Relaxed point defects in AgCuZnSnTe4 (I-4)

Each is one defect in a periodic cell, named by the atoms that it adds and removes. Nearby atoms may have rearranged, and its site needn't be the most stable one. Unless it was free, the lattice is the bulk crystal's, which may come from another functional.

One interstitial Te atom (Ag6Cu6Sn6Te25Zn6, charge -2), loosely relaxed in r2SCAN+rVV10:
49
Lattice="3.0983 -9.2949 -6.2127 3.0983 9.2949 -6.2127 9.2949 -3.0983 6.2127" pbc="T T T"
Zn 6.268 -2.981 -9.46
Te 4.869 -1.432 -7.754
Te 7.545 -4.639 -7.739
Te 10.941 -1.556 -7.71
Te 7.604 1.558 -7.735
Te 4.703 4.63 -7.749
Cu 6.142 -6.233 -6.27
Ag 3.285 -3.125 -6.322
Cu 6.083 6.17 -6.252
Ag 9.232 -3.094 -6.206
Cu 6.253 0.038 -6.197
Cu 12.092 -0.015 -5.999
Te 7.697 -7.653 -4.886
Te 10.867 -4.789 -4.767
Te 13.862 -1.334 -4.776
Te 4.646 1.382 -4.771
Te 7.609 4.78 -4.758
Te 4.678 7.72 -4.798
Te 4.733 -4.803 -4.685
Te 7.652 -1.448 -4.676
Te 10.572 1.38 -4.529
Zn 9.52 -6.566 -3.345
Zn 3.018 0.048 -3.187
Sn 12.332 3.108 -3.154
Sn 6.228 -9.245 -3.144
Te 10.721 -9.125 -3.148
Zn 3.087 -6.161 -3.146
Sn 12.386 -3.071 -3.137
Sn 6.128 3.081 -3.115
Sn 6.219 -3.171 -2.925
Zn 9.084 -0.058 -2.941
Sn 13.205 -8.281 -2.188
Te 8.004 -4.939 -1.651
Te 4.294 -1.628 -1.637
Te 10.617 4.625 -1.553
Te 10.64 -1.646 -1.48
Te 1.694 1.456 -1.531
Te 7.723 1.566 -1.366
Te 10.142 -7.282 -0.84
Cu 9.353 -3.385 -0.174
Ag 6.029 -0.231 -0.127
Ag 12.269 6.226 -0.075
Ag 6.171 -6.148 0.002
Ag 12.347 -0.074 -0.035
Cu 9.272 3.089 -0.013
Te 7.66 -2.035 1.143
Te 10.97 1.804 1.363
Te 10.88 -4.545 1.455
Zn 6.167 -3.106 2.991

One interstitial Te atom (Ag6Cu6Sn6Te25Zn6, charge -1, atomic moments summing to 0.7 μB), loosely relaxed in r2SCAN+rVV10:
49
Lattice="3.0983 -9.2949 -6.2127 3.0983 9.2949 -6.2127 9.2949 -3.0983 6.2127" pbc="T T T"
Zn 6.316 -2.98 -9.4
Te 7.576 -4.652 -7.708
Te 10.944 -1.579 -7.733
Te 4.857 -1.466 -7.727
Te 7.584 1.538 -7.73
Te 4.724 4.665 -7.732
Ag 3.224 -3.238 -6.429
Cu 6.122 -6.204 -6.264
Ag 15.394 -3.065 -6.271
Ag 9.239 -3.075 -6.192
Cu 6.228 0.025 -6.185
Cu 6.117 6.196 -6.236
Cu 12.093 -0.064 -6.017
Te 7.682 -7.594 -4.843
Te 10.894 -4.765 -4.78
Te 13.873 -1.348 -4.771
Te 4.634 1.377 -4.758
Te 7.582 4.725 -4.761
Te 4.689 7.719 -4.787
Te 4.68 -4.796 -4.695
Te 7.658 -1.433 -4.67
Te 10.594 1.37 -4.568
Te 10.637 -9.108 -3.31
Zn 9.452 -6.396 -3.315
Zn 3.042 0.005 -3.18
Zn 9.217 6.105 -3.22
Sn 6.224 -9.244 -3.13
Zn 3.061 -6.175 -3.124
Sn 12.405 -3.077 -3.126
Sn 6.129 3.042 -3.089
Sn 6.178 -3.136 -2.973
Zn 9.113 -0.055 -2.941
Sn 13.084 -8.375 -2.265
Te 7.941 -4.854 -1.639
Te 4.352 -1.578 -1.564
Te 10.671 4.622 -1.561
Te 10.676 -1.627 -1.476
Te 1.704 1.466 -1.532
Te 7.788 1.583 -1.354
Te 10.085 -7.312 -0.91
Cu 9.377 -3.353 -0.183
Ag 6.159 -6.171 -0.017
Ag 6.087 -0.154 -0.047
Ag 12.37 -0.041 -0.026
Cu 9.34 3.115 0.005
Te 7.646 -2.11 1.162
Te 10.902 -4.572 1.412
Te 10.997 1.821 1.419
Sn 9.254 -6.211 3.033

One interstitial Ag atom (Ag7Cu6Sn6Te24Zn6, charge +1), relaxed in r2SCAN+rVV10:
49
Lattice="3.0983 -9.2949 -6.2127 3.0983 9.2949 -6.2127 9.2949 -3.0983 6.2127" pbc="T T T"
Zn 6.218 -3.105 -9.337
Te 7.561 -4.719 -7.722
Te 11.023 -1.507 -7.736
Te 4.865 -1.426 -7.696
Te 7.599 1.522 -7.717
Te 4.819 4.693 -7.714
Ag 9.123 -2.935 -6.445
Cu 6.17 -6.221 -6.202
Cu 6.203 6.204 -6.197
Cu 12.301 -0.053 -6.081
Cu 6.246 0.098 -6.095
Te 7.718 -7.626 -4.773
Te 4.633 -4.785 -4.792
Te 10.729 -4.624 -4.847
Te 13.961 -1.391 -4.751
Te 4.658 7.596 -4.752
Te 7.725 -1.39 -4.691
Te 4.616 1.414 -4.695
Te 10.797 1.418 -4.714
Te 7.708 4.778 -4.734
Zn 9.273 -6.213 -3.161
Sn 6.191 -9.3 -3.124
Zn 3.112 -6.175 -3.115
Sn 6.192 -3.146 -3.136
Sn 12.385 -3.014 -3.13
Zn 3.095 -0.085 -3.108
Zn 9.268 0.026 -3.05
Sn 6.208 3.076 -3.1
Sn 12.384 3.08 -3.11
Zn 9.29 6.125 -3.091
Ag 12.289 -6.141 -3.037
Te 10.633 -7.919 -1.519
Te 7.892 -4.67 -1.517
Te 4.53 -1.619 -1.494
Te 10.659 -1.596 -1.47
Te 1.718 1.501 -1.476
Te 10.687 4.571 -1.456
Te 7.884 1.587 -1.427
Ag 12.373 -6.216 -0.157
Ag 12.47 -0.077 -0.157
Ag 6.167 -6.186 -0.03
Cu 9.287 -3.163 -0.003
Ag 6.193 -0.037 -0.013
Ag 12.37 6.166 -0.027
Cu 9.256 3.115 0.149
Te 10.832 -4.56 1.446
Te 7.722 -1.788 1.434
Te 10.864 1.584 1.435
Sn 9.299 -0.172 3.074

One interstitial Zn atom (Ag6Cu6Sn6Te24Zn7, charge +1, atomic moments summing to 0.7 μB), relaxed in r2SCAN+rVV10:
49
Lattice="3.0983 -9.2949 -6.2127 3.0983 9.2949 -6.2127 9.2949 -3.0983 6.2127" pbc="T T T"
Zn 6.357 -3.127 -9.293
Sn 9.269 -0.036 -9.319
Te 4.897 -1.497 -7.758
Te 7.631 -4.71 -7.655
Te 11.044 -1.486 -7.702
Te 7.561 1.499 -7.725
Te 4.794 4.675 -7.698
Ag 9.284 -3.018 -6.312
Cu 6.147 -6.205 -6.223
Ag 9.22 3.087 -6.246
Cu 6.203 6.178 -6.206
Cu 12.355 0.028 -6.134
Cu 6.238 0.058 -6.099
Te 7.651 -7.676 -4.81
Te 4.629 -4.771 -4.796
Te 14.035 -1.293 -4.829
Te 4.667 7.584 -4.773
Te 10.846 -4.775 -4.691
Te 7.756 -1.41 -4.717
Te 4.614 1.407 -4.72
Te 10.806 1.43 -4.745
Te 7.699 4.771 -4.718
Zn 9.13 -6.226 -3.209
Sn 6.194 -3.127 -3.158
Zn 3.118 -6.146 -3.121
Sn 12.384 -2.817 -3.068
Zn 3.105 -0.09 -3.137
Zn 9.251 0.057 -3.094
Sn 6.197 3.062 -3.087
Sn 12.389 3.07 -3.126
Zn 9.259 6.113 -3.054
Zn 12.401 -6.123 -2.936
Te 10.665 -7.856 -1.639
Te 7.846 -4.683 -1.521
Te 4.508 -1.632 -1.515
Te 1.734 1.491 -1.5
Te 7.875 1.557 -1.453
Te 10.713 4.577 -1.46
Te 10.51 -1.457 -1.383
Ag 12.379 -6.202 -0.173
Ag 12.419 -0.047 -0.096
Cu 9.234 -3.168 0.001
Ag 6.174 -0.043 -0.044
Cu 9.283 3.076 0.031
Ag 12.388 6.174 -0.026
Te 10.817 -4.553 1.416
Te 7.639 -1.825 1.428
Te 10.802 1.651 1.565
Sn 9.274 -0.261 3.04

Te in place of one Ag atom (Ag5Cu6Sn6Te25Zn6, charge +3), loosely relaxed in r2SCAN+rVV10:
48
Lattice="3.0983 -9.2949 -6.2127 3.0983 9.2949 -6.2127 9.2949 -3.0983 6.2127" pbc="T T T"
Zn 6.125 -3.16 -9.282
Te 7.593 -4.699 -7.695
Te 4.826 -1.504 -7.712
Te 10.936 -1.528 -7.678
Te 7.581 1.511 -7.705
Te 4.799 4.615 -7.67
Te 3.115 -9.258 -6.233
Ag 9.24 -3.096 -6.213
Ag 3.122 -3.04 -6.221
Cu 6.189 0.013 -6.193
Cu 6.217 -6.155 -6.112
Te 7.754 -7.604 -4.732
Te 4.636 -4.756 -4.734
Te 10.793 -4.79 -4.748
Te 7.723 -1.383 -4.739
Te 13.685 -1.214 -4.663
Te 4.65 1.404 -4.744
Te 10.819 1.429 -4.701
Te 7.747 4.764 -4.686
Te 4.842 7.366 -4.7
Sn 6.212 -9.261 -3.1
Zn 3.153 -6.173 -3.091
Zn 9.274 -6.188 -3.084
Sn 12.327 -3.173 -3.074
Sn 6.252 -3.124 -3.125
Zn 3.194 -0.12 -3.144
Zn 9.285 -0.039 -3.084
Sn 6.186 3.055 -3.096
Te 1.858 1.694 -1.571
Te 10.571 4.483 -1.568
Te 10.716 -7.713 -1.465
Te 7.896 -4.633 -1.466
Te 4.6 -1.583 -1.485
Te 10.706 -1.581 -1.471
Te 7.926 1.585 -1.484
Cu 9.186 -9.18 -0.102
Cu 3.229 -3.196 -0.104
Ag 6.175 -6.2 -0.04
Cu 9.295 -3.093 -0.007
Ag 6.237 0.029 0.003
Ag 12.365 -0.013 0.013
Cu 9.255 3.087 0.092
Te 10.827 -4.472 1.466
Te 7.753 -1.722 1.459
Te 10.805 1.661 1.49
Sn 9.401 -6.255 3.057
Zn 6.143 -2.997 3.091
Sn 9.191 0.027 3.072

Te in place of one Ag atom (Ag5Cu6Sn6Te25Zn6, charge +1), loosely relaxed in r2SCAN+rVV10:
48
Lattice="3.0983 -9.2949 -6.2127 3.0983 9.2949 -6.2127 9.2949 -3.0983 6.2127" pbc="T T T"
Zn 6.079 -3.21 -9.268
Sn 9.314 -0.025 -9.316
Te 7.673 -4.622 -7.698
Te 11.021 -1.574 -7.738
Te 4.791 -1.505 -7.726
Te 7.601 1.48 -7.688
Te 4.752 4.668 -7.679
Cu 6.28 -6.092 -6.188
Ag 3.122 -3.079 -6.231
Ag 9.322 -3.033 -6.179
Cu 6.152 0.015 -6.187
Te 3.575 -8.752 -5.551
Te 7.715 -7.61 -4.758
Te 10.834 -4.84 -4.805
Te 10.794 1.352 -4.78
Te 4.646 -4.796 -4.742
Te 7.694 -1.394 -4.739
Te 4.577 1.375 -4.737
Te 7.717 4.727 -4.749
Te 4.796 7.334 -4.634
Te 13.653 -1.118 -4.53
Zn 3.076 -0.157 -3.155
Zn 9.289 -6.216 -3.142
Sn 12.289 -3.17 -3.104
Sn 6.216 -3.136 -3.132
Zn 9.274 -0.027 -3.095
Sn 6.167 3.045 -3.131
Sn 12.331 3.031 -3.138
Zn 9.302 6.069 -3.083
Zn 3.164 -6.148 -3.011
Te 1.849 1.728 -1.621
Te 10.732 -7.74 -1.518
Te 7.896 -4.661 -1.512
Te 4.55 -1.588 -1.506
Te 10.667 -1.596 -1.467
Te 7.897 1.581 -1.504
Te 10.827 4.643 -1.488
Cu 9.234 -9.231 -0.155
Cu 3.177 -3.169 -0.097
Cu 9.324 3.149 -0.097
Ag 6.191 -6.215 -0.045
Cu 9.254 -3.114 -0.004
Ag 6.204 0.031 -0.027
Ag 12.343 0.003 -0.002
Te 10.764 -4.563 1.447
Te 7.664 -1.771 1.428
Te 10.745 1.674 1.451
Sn 9.173 -0.048 3.011

Te in place of one Ag atom (Ag5Cu6Sn6Te25Zn6, charge +2, atomic moments summing to 0.6 μB), relaxed in r2SCAN+rVV10:
48
Lattice="3.0983 -9.2949 -6.2127 3.0983 9.2949 -6.2127 9.2949 -3.0983 6.2127" pbc="T T T"
Zn 6.093 -3.202 -9.252
Te 7.656 -4.648 -7.681
Te 4.803 -1.507 -7.706
Te 10.992 -1.549 -7.685
Te 7.573 1.482 -7.737
Te 4.773 4.638 -7.672
Ag 9.257 3.061 -6.285
Cu 6.235 -6.136 -6.184
Ag 3.119 -3.075 -6.231
Ag 9.288 -3.049 -6.176
Cu 6.18 0.013 -6.197
Te 3.497 -8.883 -5.784
Te 7.713 -7.628 -4.769
Te 4.632 -4.798 -4.753
Te 10.802 -4.813 -4.759
Te 7.701 -1.385 -4.73
Te 4.625 1.391 -4.75
Te 10.796 1.409 -4.724
Te 7.752 4.737 -4.717
Te 13.642 -1.193 -4.622
Te 4.817 7.33 -4.648
Zn 3.151 -0.171 -3.191
Sn 6.235 -9.316 -3.089
Zn 3.111 -6.169 -3.08
Zn 9.242 -6.212 -3.123
Sn 12.297 -3.177 -3.07
Sn 6.221 -3.145 -3.138
Zn 9.276 -0.031 -3.081
Sn 6.183 3.058 -3.115
Sn 12.4 3.058 -3.115
Zn 9.286 6.173 -3.081
Te 1.885 1.732 -1.703
Te 10.718 -7.723 -1.511
Te 7.879 -4.655 -1.489
Te 4.572 -1.594 -1.501
Te 10.675 -1.59 -1.456
Te 7.926 1.604 -1.484
Te 10.733 4.624 -1.458
Cu 9.19 -9.161 -0.124
Cu 3.209 -3.198 -0.093
Cu 9.264 -3.116 -0.007
Ag 6.228 0.026 -0.03
Ag 12.352 -0.01 0.008
Cu 9.302 3.143 0.01
Te 10.784 -4.539 1.444
Te 7.696 -1.759 1.436
Te 10.779 1.67 1.47
Sn 9.167 -0.01 3.014

Te in place of one Cu atom (Ag6Cu5Sn6Te25Zn6, charge +1), loosely relaxed in r2SCAN+rVV10:
48
Lattice="3.0983 -9.2949 -6.2127 3.0983 9.2949 -6.2127 9.2949 -3.0983 6.2127" pbc="T T T"
Zn 6.352 -3.106 -9.496
Te 4.549 -1.807 -8.028
Te 7.529 1.352 -7.87
Te 11.016 -1.482 -7.797
Te 4.878 4.678 -7.762
Te 7.587 -4.597 -7.713
Ag 9.352 -3.059 -6.377
Ag 9.139 2.932 -6.364
Cu 6.219 -6.151 -6.224
Ag 15.419 -3.105 -6.187
Te 5.615 -0.518 -5.552
Te 7.817 -7.516 -4.826
Te 4.71 -4.732 -4.785
Te 10.85 -4.722 -4.779
Te 13.94 -1.3 -4.798
Te 10.827 1.42 -4.761
Te 7.801 4.78 -4.801
Te 4.745 7.649 -4.847
Te 8.016 -1.589 -4.44
Te 4.323 1.737 -4.35
Sn 6.281 -9.223 -3.233
Zn 3.21 -6.185 -3.162
Sn 12.397 -2.986 -3.232
Zn 9.314 -6.134 -3.129
Sn 12.401 3.069 -3.121
Sn 6.215 -3.201 -2.987
Sn 6.321 3.235 -3.032
Zn 2.961 -0.045 -2.884
Zn 9.479 0.12 -2.932
Te 10.652 -7.785 -1.552
Te 10.722 4.63 -1.52
Te 7.893 -4.74 -1.387
Te 4.569 -1.559 -1.448
Te 10.745 -1.647 -1.42
Te 1.601 1.64 -1.376
Te 7.924 1.609 -1.434
Ag 12.399 0.087 -0.168
Cu 9.245 -9.266 -0.03
Ag 12.257 -6.272 0.043
Cu 9.288 -3.157 0.036
Cu 3.156 -3.117 -0.023
Ag 6.253 0.004 0.007
Cu 9.314 3.172 0.011
Te 10.842 1.719 1.418
Te 10.849 -4.488 1.534
Te 7.806 -1.686 1.459
Zn 6.23 -3.092 3.062
Sn 9.311 0.028 3.082

Te in place of one Cu atom (Ag6Cu5Sn6Te25Zn6, charge +2, atomic moments summing to 0.7 μB), relaxed in r2SCAN+rVV10:
48
Lattice="3.0983 -9.2949 -6.2127 3.0983 9.2949 -6.2127 9.2949 -3.0983 6.2127" pbc="T T T"
Zn 6.16 -3.091 -9.338
Te 7.857 1.842 -8.177
Te 11.014 -1.485 -7.756
Te 4.861 -1.4 -7.768
Te 4.771 4.638 -7.759
Te 7.545 -4.613 -7.656
Ag 9.388 -3.125 -6.349
Cu 6.179 -6.178 -6.196
Cu 6.153 6.142 -6.24
Ag 9.287 3.064 -6.107
Te 6.799 0.559 -5.75
Te 4.591 -4.741 -4.861
Te 13.841 -1.456 -4.859
Te 7.751 -7.581 -4.804
Te 4.592 7.539 -4.833
Te 10.819 -4.831 -4.75
Te 10.826 1.303 -4.736
Te 7.674 4.775 -4.742
Te 4.41 1.522 -4.454
Te 7.968 -1.731 -4.399
Sn 6.26 -9.413 -3.318
Zn 2.894 -6.11 -3.349
Sn 12.35 -3.109 -3.162
Zn 9.268 -6.215 -3.097
Sn 12.316 3.039 -3.122
Zn 9.281 6.147 -3.111
Sn 6.068 -3.285 -2.99
Zn 2.905 -0.191 -2.961
Sn 6.21 3.176 -2.973
Zn 9.408 0.002 -2.923
Te 10.742 -7.72 -1.503
Te 1.676 1.6 -1.472
Te 10.676 4.589 -1.5
Te 7.901 -4.675 -1.413
Te 10.753 -1.654 -1.38
Te 4.499 -1.608 -1.424
Te 7.883 1.549 -1.441
Cu 9.304 -9.237 -0.074
Ag 12.441 -6.049 -0.143
Ag 6.202 -0.031 0.013
Ag 12.388 0.04 -0.038
Cu 9.288 3.086 0.016
Cu 9.272 -3.132 0.059
Te 10.775 -4.586 1.481
Te 7.733 -1.727 1.484
Te 10.806 1.681 1.479
Sn 9.262 -0.023 3.086
Ag 9.278 -3.113 6.138

Ag in place of one Te atom (Ag7Cu6Sn6Te23Zn6, charge +1), relaxed in r2SCAN+rVV10:
48
Lattice="3.0983 -9.2949 -6.2127 3.0983 9.2949 -6.2127 9.2949 -3.0983 6.2127" pbc="T T T"
Zn 6.322 -3.164 -9.438
Sn 9.043 0.227 -9.12
Ag 6.443 0.852 -8.48
Te 4.879 -1.491 -7.832
Te 10.965 -1.419 -7.761
Te 7.623 -4.688 -7.703
Te 4.812 4.655 -7.664
Ag 9.365 -3.084 -6.33
Cu 6.266 -6.261 -6.223
Ag 3.145 -3.028 -6.214
Ag 3.168 9.215 -6.154
Cu 5.981 -0.231 -5.947
Te 4.724 -4.793 -4.819
Te 10.818 -4.824 -4.792
Te 7.68 -7.698 -4.696
Te 7.797 -1.462 -4.74
Te 13.941 -1.458 -4.726
Te 10.929 1.284 -4.697
Te 4.623 1.451 -4.73
Te 7.708 4.801 -4.726
Te 4.811 7.584 -4.716
Zn 2.975 -5.94 -3.294
Zn 9.271 -6.266 -3.18
Sn 6.189 -3.103 -3.12
Sn 12.274 -3.121 -3.138
Zn 3.084 -0.003 -3.091
Zn 9.264 -0.007 -3.059
Sn 6.218 3.082 -3.092
Sn 12.388 3.098 -3.099
Te 10.795 -7.722 -1.528
Te 7.862 -4.689 -1.55
Te 4.539 -1.561 -1.513
Te 10.66 -1.606 -1.45
Te 1.696 1.55 -1.461
Te 7.891 1.571 -1.461
Te 10.709 4.657 -1.49
Cu 9.371 -9.266 -0.092
Cu 3.159 -3.1 -0.066
Cu 9.241 -3.165 -0.016
Ag 6.206 -0.013 0.015
Ag 12.348 0.004 -0.043
Cu 9.314 3.125 -0.02
Ag 6.471 -6.027 0.347
Te 10.82 -4.501 1.478
Te 7.765 -1.717 1.469
Te 10.821 1.7 1.455
Zn 6.168 -3.055 3.117
Sn 9.331 -0.038 3.079

Ag in place of one Te atom (Ag7Cu6Sn6Te23Zn6, charge -1), relaxed in r2SCAN+rVV10:
48
Lattice="3.0983 -9.2949 -6.2127 3.0983 9.2949 -6.2127 9.2949 -3.0983 6.2127" pbc="T T T"
Ag 6.212 -0.036 -12.375
Zn 6.29 -3.07 -9.382
Sn 9.128 0.248 -9.195
Zn 6.187 3.116 -9.234
Te 10.985 -1.477 -7.78
Te 7.584 -4.675 -7.698
Te 4.911 -1.467 -7.731
Te 4.764 4.677 -7.666
Ag 7.377 1.546 -7.488
Ag 9.345 -3.099 -6.311
Ag 3.157 -3.045 -6.279
Cu 6.2 -6.213 -6.191
Ag 9.259 3.081 -6.106
Cu 6.041 -0.064 -5.964
Te 7.774 -7.63 -4.777
Te 7.835 -1.33 -4.822
Te 10.868 1.336 -4.782
Te 4.588 -4.879 -4.746
Te 10.821 -4.812 -4.739
Te 13.987 -1.368 -4.7
Te 4.567 1.453 -4.683
Te 7.692 4.812 -4.739
Te 4.772 7.624 -4.729
Sn 6.257 -3.15 -3.202
Sn 12.41 -3.111 -3.154
Zn 9.279 -6.257 -3.128
Zn 3.076 -0.035 -3.054
Zn 9.314 0.004 -3.099
Sn 6.194 3.101 -3.088
Te 10.746 -7.775 -1.505
Te 7.871 -4.75 -1.467
Te 4.559 -1.599 -1.535
Te 10.69 -1.613 -1.498
Te 1.685 1.555 -1.47
Te 7.925 1.581 -1.503
Te 10.719 4.643 -1.508
Cu 9.332 -9.326 -0.055
Cu 3.126 -3.073 -0.067
Ag 6.227 -0.023 -0.058
Cu 9.292 -3.16 -0.018
Ag 12.32 0.02 -0.021
Cu 9.298 3.141 -0.013
Te 7.777 -1.724 1.443
Te 10.855 -4.517 1.48
Te 10.816 1.733 1.491
Sn 9.289 -6.22 3.073
Zn 6.196 -3.074 3.098
Sn 9.313 -0.031 3.089

Ag in place of one Te atom (Ag7Cu6Sn6Te23Zn6, charge -3), relaxed in r2SCAN+rVV10:
48
Lattice="3.0983 -9.2949 -6.2127 3.0983 9.2949 -6.2127 9.2949 -3.0983 6.2127" pbc="T T T"
Ag 6.208 -0.066 -12.244
Zn 5.823 3.202 -9.473
Zn 6.388 -3.153 -9.422
Sn 9.062 0.215 -9.052
Ag 6.285 0.539 -8.758
Te 11.036 -1.529 -7.838
Te 7.493 -4.6 -7.578
Te 4.792 4.679 -7.611
Te 5.094 -1.825 -7.545
Cu 6.165 -6.283 -6.163
Ag 9.288 -2.998 -6.241
Ag 3.133 -3.256 -6.064
Cu 5.959 -0.048 -6.01
Te 8.274 -0.589 -5.364
Te 10.74 -4.791 -4.79
Te 7.683 -7.724 -4.697
Te 11.046 1.39 -4.71
Te 4.593 1.533 -4.684
Te 7.712 4.712 -4.71
Te 4.868 7.573 -4.726
Te 4.607 -5.032 -4.569
Te 13.7 -1.622 -4.599
Sn 6.46 -2.937 -3.609
Zn 9.247 -6.24 -3.184
Zn 9.248 0.17 -3.155
Zn 3.173 -0.016 -3.056
Sn 6.186 3.108 -2.89
Sn 12.143 -3.319 -2.695
Te 4.634 -1.665 -1.659
Te 7.85 -4.66 -1.613
Te 10.76 -7.768 -1.537
Te 10.415 -1.351 -1.46
Te 1.673 1.488 -1.457
Te 10.767 4.608 -1.51
Te 7.949 1.506 -1.404
Cu 9.327 -9.313 -0.123
Cu 9.245 -3.157 -0.064
Cu 3.274 -3.105 -0.082
Ag 6.146 -0.081 -0.013
Ag 12.263 0.038 -0.012
Cu 9.286 3.167 0.009
Ag 6.474 -6.034 0.236
Te 10.95 -4.398 1.39
Te 7.767 -1.751 1.468
Te 10.795 1.778 1.547
Sn 9.453 -6.129 3.034
Zn 6.211 -3.141 3.068
Sn 9.327 -0.062 3.094

Ag in place of one Sn atom (Ag7Cu6Sn5Te24Zn6, charge -3), relaxed in r2SCAN+rVV10:
48
Lattice="3.0983 -9.2949 -6.2127 3.0983 9.2949 -6.2127 9.2949 -3.0983 6.2127" pbc="T T T"
Zn 6.169 3.107 -9.256
Zn 6.249 -3.186 -9.213
Te 7.634 -4.713 -7.709
Te 4.811 -1.527 -7.719
Te 10.995 -1.54 -7.705
Te 7.61 1.515 -7.674
Te 4.769 4.687 -7.654
Cu 6.187 -6.16 -6.223
Ag 3.102 -3.086 -6.216
Ag 9.236 -3.101 -6.243
Cu 6.168 0.007 -6.183
Ag 3.094 3.049 -6.18
Te 7.732 -7.59 -4.767
Te 10.862 -4.808 -4.803
Te 10.825 1.372 -4.754
Te 4.636 -4.812 -4.699
Te 7.732 -1.377 -4.724
Te 13.92 -1.406 -4.714
Te 4.701 1.438 -4.723
Te 7.694 4.774 -4.72
Te 4.647 7.584 -4.717
Zn 3.189 0.061 -3.193
Zn 9.225 6.124 -3.172
Sn 6.204 -9.299 -3.121
Zn 9.31 -6.184 -3.139
Sn 6.189 -3.07 -3.117
Sn 12.376 -3.144 -3.11
Ag 6.213 3.083 -3.105
Sn 12.379 3.068 -3.133
Zn 9.235 0.05 -3.019
Te 10.723 -7.777 -1.517
Te 7.901 -4.622 -1.516
Te 4.491 -1.551 -1.504
Te 10.709 -1.583 -1.512
Te 1.714 1.557 -1.493
Te 7.878 1.582 -1.504
Te 10.696 4.604 -1.503
Cu 9.3 -9.291 -0.007
Ag 6.183 -6.146 0.019
Cu 3.129 -3.084 0.026
Cu 9.293 -3.088 -0.001
Ag 6.237 -0.002 -0.034
Cu 9.307 3.045 -0.022
Te 10.82 -4.494 1.491
Te 7.746 -1.719 1.51
Te 10.87 1.727 1.487
Sn 9.344 -0.012 3.059
Ag 9.289 -3.11 6.195

Ag in place of one Sn atom (Ag7Cu6Sn5Te24Zn6, charge -1), relaxed in r2SCAN+rVV10:
48
Lattice="3.0983 -9.2949 -6.2127 3.0983 9.2949 -6.2127 9.2949 -3.0983 6.2127" pbc="T T T"
Zn 6.277 -3.195 -9.267
Zn 6.177 3.091 -9.275
Te 7.653 -4.726 -7.682
Te 4.808 -1.556 -7.727
Te 10.989 -1.552 -7.686
Te 7.623 1.519 -7.683
Te 4.784 4.666 -7.665
Cu 6.19 -6.155 -6.223
Ag 9.229 -3.099 -6.216
Cu 6.15 0.004 -6.233
Cu 12.383 0.002 -6.215
Ag 3.092 3.045 -6.191
Ag 3.117 9.269 -6.214
Te 7.718 -7.588 -4.752
Te 10.878 -4.792 -4.77
Te 4.631 -4.814 -4.721
Te 7.7 -1.351 -4.742
Te 13.931 -1.403 -4.73
Te 4.696 1.421 -4.718
Te 10.827 1.4 -4.749
Te 7.682 4.774 -4.665
Te 4.696 7.556 -4.728
Zn 3.14 0.046 -3.186
Sn 6.217 -9.312 -3.112
Zn 9.303 -6.189 -3.122
Sn 6.182 -3.093 -3.12
Sn 12.389 -3.108 -3.112
Zn 9.223 0.094 -3.056
Ag 6.189 3.069 -3.122
Sn 12.388 3.074 -3.114
Zn 9.257 6.127 -3.148
Te 10.715 -7.776 -1.508
Te 7.906 -4.602 -1.511
Te 4.518 -1.533 -1.527
Te 10.689 -1.549 -1.518
Te 1.709 1.564 -1.497
Te 7.849 1.612 -1.474
Te 10.715 4.6 -1.481
Ag 12.394 -6.191 -0.007
Ag 6.175 -6.128 0.008
Cu 3.173 -3.111 -0.016
Cu 9.304 -3.072 0.001
Ag 6.226 0.013 -0.003
Cu 9.3 3.042 -0.01
Te 10.814 -4.508 1.472
Te 7.743 -1.711 1.49
Te 10.861 1.699 1.488
Sn 9.312 -0.025 3.083

Ag in place of one Sn atom (Ag7Cu6Sn5Te24Zn6, charge -2, atomic moments summing to 0.7 μB), relaxed in r2SCAN+rVV10:
48
Lattice="3.0983 -9.2949 -6.2127 3.0983 9.2949 -6.2127 9.2949 -3.0983 6.2127" pbc="T T T"
Zn 6.172 3.101 -9.265
Zn 6.27 -3.191 -9.245
Te 7.648 -4.719 -7.69
Te 10.994 -1.55 -7.695
Te 4.805 -1.548 -7.726
Te 7.621 1.52 -7.683
Te 4.785 4.683 -7.658
Cu 6.188 -6.157 -6.223
Ag 9.234 -3.098 -6.221
Cu 6.154 0.005 -6.224
Cu 12.389 -0.001 -6.215
Ag 3.097 3.05 -6.195
Ag 3.108 9.276 -6.217
Te 7.722 -7.59 -4.756
Te 10.872 -4.799 -4.781
Te 10.827 1.385 -4.751
Te 4.631 -4.812 -4.713
Te 7.708 -1.358 -4.737
Te 13.927 -1.405 -4.721
Te 4.696 1.428 -4.724
Te 7.692 4.771 -4.693
Te 4.675 7.573 -4.721
Zn 3.161 0.053 -3.192
Zn 9.246 6.12 -3.159
Sn 6.212 -9.309 -3.113
Zn 9.305 -6.189 -3.127
Sn 6.184 -3.082 -3.121
Sn 12.383 -3.122 -3.109
Ag 6.194 3.074 -3.122
Sn 12.383 3.068 -3.122
Zn 9.221 0.081 -3.039
Te 10.717 -7.781 -1.51
Te 7.903 -4.61 -1.515
Te 10.696 -1.561 -1.518
Te 4.508 -1.539 -1.516
Te 1.712 1.559 -1.494
Te 7.857 1.603 -1.485
Te 10.71 4.602 -1.489
Ag 12.39 -6.19 -0.005
Ag 6.183 -6.137 0.013
Cu 3.159 -3.091 0.007
Cu 9.299 -3.079 -0.002
Ag 6.231 0.007 -0.01
Cu 9.304 3.044 -0.013
Te 10.813 -4.503 1.483
Te 7.744 -1.718 1.498
Te 10.866 1.707 1.488
Sn 9.325 -0.022 3.07
